Relaxed structures: KTa0.5Sb0.5O3/SrSnO3 on CaZr0.75Ti0.25O3(001)

Each layer is strained to the substrate's lattice, and an alloy is one ordered cell. In a superlattice, the layers' middles were held while the interfaces relaxed.

Bulk SrSnO3, strained in its (001) plane, started from a⁻a⁻c⁺ tilts (SrSnO3), relaxed in r2SCAN:
{"group": "Pnma", "cell": {"a": 5.604, "b": 8.24, "c": 5.604}, "sites": [["O", "4c", 0.0097, 0.25, 0.0563], ["O", "8d", 0.2062, 0.0301, 0.706], ["Sn", "4a", 0, 0, 0], ["Sr", "4c", 0.0266, 0.75, 0.4954]]}

Bulk SrSnO3, strained in its (001) plane, started from a⁻a⁻c⁻ tilts (SrSnO3), relaxed in r2SCAN:
{"group": "C2/c", "cell": {"a": 9.996, "b": 5.604, "c": 5.604, "beta": 123.93}, "sites": [["O", "4e", 0, 0.2642, 0.75], ["O", "8f", 0.2441, 0.0555, 0.6886], ["Sn", "4c", 0.25, 0.25, 0], ["Sr", "4e", 0, 0.2525, 0.25]]}

A superlattice of the two layers (11 K, 72 O, 5 Sb, 13 Sn, 13 Sr and 6 Ta atoms), relaxed in r2SCAN:
120
Lattice="5.604 0 0 0 5.604 0 -0.0017 -0.0774 48.8322" pbc="T T T"
O 0.013 0.001 1.962
K 2.803 -0.002 1.98
O 2.791 2.802 2.02
K 5.603 2.801 1.981
Sb 0 0 3.98
O 1.399 1.395 3.976
O 4.209 1.398 3.968
Ta 2.801 2.802 3.965
O 1.395 4.205 3.977
O 4.206 4.209 3.968
K 2.802 0 5.965
O 5.601 0 5.969
K -0.001 2.802 5.965
O 2.804 2.802 5.971
Ta -0.001 0 7.955
O 1.401 1.401 7.955
O 4.202 1.401 7.955
Sb 2.801 2.802 7.955
O 1.401 4.203 7.955
O 4.202 4.203 7.955
O -0.001 0 9.943
K 2.801 0 9.944
K -0.001 2.802 9.944
O 2.801 2.802 9.945
Sb -0.001 0 11.933
O 1.4 1.401 11.933
O 4.202 1.401 11.933
Ta 2.801 2.802 11.933
O 1.4 4.203 11.933
O 4.202 4.203 11.933
K 2.801 0 13.922
O 5.603 0 13.923
O 2.801 2.802 13.921
K 5.603 2.802 13.922
Ta -0.001 -0.001 15.902
O 1.397 1.4 15.907
O 4.203 1.399 15.91
Sb 2.8 2.801 15.908
O 1.398 4.204 15.907
O 4.204 4.203 15.911
O 0.004 -0.001 17.904
K 2.8 -0.001 17.881
O 2.794 2.8 17.889
K 5.602 2.801 17.897
Sb 5.601 -0.002 19.884
O 1.435 1.362 19.917
O 4.196 1.395 19.889
Ta 2.802 2.801 19.896
O 1.404 4.206 19.908
O 4.164 4.238 19.899
O 5.576 -0.003 21.839
O 2.815 2.796 21.837
K -0.001 2.803 21.94
Sr 2.803 0.007 21.95
O 1.693 4.488 23.91
Sn 0.002 -0.007 23.964
O 3.916 1.106 23.954
O 1.161 1.633 24
Sn 2.801 2.797 23.967
O 4.442 3.958 24.046
O 0.05 -0.018 26.035
Sr 2.794 -0.006 26.013
Sr 0.01 2.796 26.028
O 2.752 2.792 26.036
Sn 5.602 -0.015 28.101
O 1.712 1.075 28.141
O 4.517 1.7 28.063
Sn 2.803 2.787 28.102
O 1.089 3.875 28.143
O 3.887 4.503 28.069
Sr 2.812 -0.019 30.168
O 5.532 -0.023 30.175
O 2.873 2.776 30.176
Sr 5.591 2.782 30.169
Sn 5.602 -0.03 32.244
O 1.088 1.682 32.195
Sn 2.8 2.772 32.244
O 1.71 4.484 32.195
O 3.89 1.06 32.294
O 4.512 3.862 32.294
O 0.078 -0.036 34.318
Sr 2.786 -0.036 34.318
Sr 0.012 2.766 34.318
O 2.721 2.766 34.318
O 4.512 1.67 36.342
O 3.89 4.472 36.342
Sn -0.002 -0.042 36.391
O 1.71 1.048 36.441
Sn 2.8 2.76 36.391
O 1.088 3.85 36.441
Sr 2.814 -0.048 38.465
O 5.523 -0.048 38.465
O 2.88 2.754 38.465
Sr 5.588 2.754 38.465
Sn 5.602 -0.055 40.535
O 1.089 1.657 40.496
Sn 2.802 2.747 40.535
O 1.71 4.458 40.497
O 3.889 1.034 40.586
O 4.513 3.836 40.588
O 0.063 -0.057 42.61
Sr 2.79 -0.064 42.609
Sr 0.008 2.736 42.609
O 2.737 2.74 42.614
Sn -0.001 -0.069 44.68
O 1.713 1.015 44.727
O 4.517 1.644 44.659
Sn 2.799 2.734 44.683
O 1.08 3.821 44.724
O 3.89 4.451 44.656
O 2.846 2.738 46.738
O 5.563 -0.073 46.771
Sr 5.596 2.724 46.765
Sr 2.805 5.523 46.765
O 4.112 1.185 48.712
O 1.264 1.409 48.673
O 4.342 4.038 48.714
O 1.484 4.263 48.674
Ta 5.599 -0.077 48.818
Sn 2.8 2.726 48.813
